Relaxed structures: In0.25Ga0.75As0.8125P0.1875/Al0.375Ga0.625As on GaAs(001)

Each layer is strained to the substrate's lattice, and an alloy is one quasirandom cell.

A superlattice of the two layers (Al9As43Ga32In7P5), relaxed in r2SCAN:
96
Lattice="7.9917 0 0 0 7.9917 0 0 0 34.3341" pbc="T T T"
In 7.974 7.975 0.728
Ga 4.063 4.004 0.75
In 7.921 4.015 0.756
Ga 4.025 7.984 0.753
As 2.098 4.079 2.157
As 2.086 7.906 2.22
As 5.916 0.014 2.299
P 5.885 3.989 2.26
Ga 5.943 5.935 3.624
In 1.991 2.028 3.709
Ga 5.973 2.066 3.672
Ga 2.051 5.959 3.667
As 7.98 5.888 4.991
P 7.87 2.116 5.08
As 4.013 5.973 5.129
As 4.091 2.009 5.209
In 7.969 0.024 6.492
Ga 7.925 3.978 6.532
Ga 4.021 7.972 6.542
Ga 4.053 4.005 6.583
As 2.003 3.988 7.92
P 5.983 4.002 7.945
As 2.094 0.002 8.012
As 5.9 7.983 8.038
Ga 5.945 2.063 9.341
Ga 5.952 5.925 9.333
Ga 2.054 2.027 9.389
Ga 2.052 5.959 9.38
As 7.973 5.966 10.646
As 7.979 2.02 10.669
As 4.019 2.035 10.876
As 4.035 5.953 10.859
In 7.958 7.975 12.24
Ga 4.057 4 12.35
In 7.926 4.008 12.311
Ga 4.035 7.984 12.261
As 2.078 4.074 13.746
As 2.086 7.907 13.71
As 5.91 0.014 13.825
P 5.906 3.985 13.838
Ga 5.989 2.045 15.228
Ga 2.03 5.997 15.204
Ga 5.954 5.951 15.174
In 1.97 1.988 15.25
As 4.001 5.989 16.647
As 7.979 5.998 16.568
As 4.081 2.003 16.732
P 7.873 2.002 16.668
Al 7.956 0.023 17.988
Ga 7.966 3.98 17.99
Ga 4.007 4.016 18.086
Ga 4.021 7.973 18.076
As 1.97 0.01 19.412
As 1.968 3.989 19.43
As 6.012 4.009 19.472
As 6.014 7.981 19.475
Al 1.989 1.996 20.85
Ga 1.981 5.996 20.834
Al 5.998 2.001 20.867
Ga 6.007 5.992 20.883
As 0.003 1.996 22.275
As 3.99 1.997 22.262
As 0.011 5.997 22.288
As 3.982 5.998 22.261
Al 0.004 0.003 23.689
Al 3.992 0.002 23.683
Al 0.004 3.994 23.68
Ga 3.991 3.999 23.679
As 1.997 0 25.094
As 1.995 3.996 25.092
As 5.997 3.998 25.087
As 5.995 7.99 25.088
Ga 1.996 2 26.503
Ga 5.998 2 26.503
Ga 1.996 5.991 26.504
Ga 5.998 5.992 26.505
As 0.005 1.997 27.929
As 3.994 1.998 27.898
As 0.004 5.995 27.93
As 3.995 5.995 27.902
Ga 3.993 0.002 29.305
Ga 0.006 3.997 29.346
Ga 3.996 3.996 29.299
Al 0.01 7.99 29.348
As 5.974 0.013 30.721
As 2.031 3.991 30.745
As 5.968 3.985 30.728
As 2.026 0.006 30.757
Ga 5.952 5.998 32.11
Al 2.048 2.005 32.177
Al 5.956 1.994 32.154
Ga 2.053 5.987 32.162
As 7.972 5.985 33.434
As 7.988 2.008 33.467
As 4.035 5.994 33.635
As 4.013 1.999 33.658
